Relaxed structures from a DFT study of a free-standing 0.6 nm diameter [110] nanowire of TiAl (P4/mmm); indices of the four-atom cell, 5 atoms per repeat

They can include metastable forms, forms that only their symmetry keeps from distorting, and reference structures, such as a clean host or a free molecule. Many lattices were held, and may come from another functional.

A wire (3 Al and 2 Ti atoms), relaxed in PBEsol:
5
Lattice="2.8119 0 0 0 16.6 0 0 -8.3 14.376" pbc="T F F"
Al 0 3.512 5.679
Al 0 6.36 5.737
Ti 1.406 4.931 7.486
Ti 1.406 2.299 7.585
Al 0 3.649 9.453

A wire (3 Al and 2 Ti atoms), relaxed in r2SCAN:
5
Lattice="2.8119 0 0 0 16.6 0 0 -8.3 14.376" pbc="T F F"
Al 0 3.508 5.691
Al 0 6.371 5.717
Ti 1.406 4.955 7.498
Ti 1.406 2.277 7.586
Al 0 3.64 9.448

A wire (3 Al and 2 Ti atoms, spin-polarized), relaxed in r2SCAN:
5
Lattice="2.8119 0 0 0 16.6 0 0 -8.3 14.376" pbc="T F F"
Al 0 3.57 5.598
Al 0 6.358 5.611
Ti 1.406 2.317 7.611
Ti 1.406 4.947 7.557
Al 0 3.558 9.563
